Crystal record: Sc2GeS (P3m1)

This crystal was derived from Sc2GeTe (P63/mmc; itself a constructed crystal) by rearranging the Ge and Te atoms into a pattern of space group P3m1, then replacing Te by S.

The geometry is from r2SCAN (VASP, 500 eV cutoff) under symmetry constraints. Values from PBEsol (Quantum ESPRESSO), the machine-learned potential MACE-MPA-0 and OFR2 (VASP) follow a separate relaxation.

Computing times, on virtual CPUs of a shared AMD EPYC server
Method | k-points | One run
r2SCAN (VASP) | 10×10×3 | not given
r2SCAN (GPAW) | 10×10×3 | 18 min on 8 CPUs
PBEsol (Quantum ESPRESSO) | 10×10×3 | not given
LAK (VASP) | 10×10×3 | not given
OFR2 (VASP) | 10×10×3 | not given
MACE-MPA-0 | n/a | under 1 s on 1 CPU
One run is the wall time to compute the 8-atom cell from scratch, at fixed geometry with those k-points, plus any analysis of its bands, orbitals and charges, which differs between methods.

The formation energy's elemental references include the S8 molecule. OFR2 is an orbital-free form of r2SCAN, made for metals, which takes the density's Laplacian in place of the kinetic energy density. The density of states is a broadened average over interpolated bands, and can be 20% or more from the value at the Fermi level itself.

Property | Method and value
Formation energy (eV/atom) | r2SCAN gives −1.426, PBEsol gives −1.352, MACE-MPA-0 gives −1.264
Volume per atom (Å³) | r2SCAN gives 19.63, PBEsol gives 18.62, MACE-MPA-0 gives 19.35, OFR2 gives 19.14
Bulk modulus (GPa) | MACE-MPA-0 gives 79
Density of states at E_F (states/eV per atom) | r2SCAN gives 0.57, PBEsol gives 0.65, OFR2 gives 0.61

It has no band gap in r2SCAN, and the states at the Fermi level are mainly Sc d.

At 0 K, MACE-MPA-0 finds no imaginary vibration in a supercell of 32 atoms.

The crystal is trigonal (P3m1). Its primitive cell in fractional coordinates:
a, b, c = 3.715, 3.715, 13.137 Å; α, β, γ = 90°, 90°, 120°
Sc 0.3333 0.6667 0.6213
Sc 0.6667 0.3333 0.3915
Sc 0.6667 0.3333 0.1178
Sc 0.3333 0.6667 0.8722
Ge 0 0 0.9924
Ge 0.3333 0.6667 0.256
S 0 0 0.5077
S 0.6667 0.3333 0.7411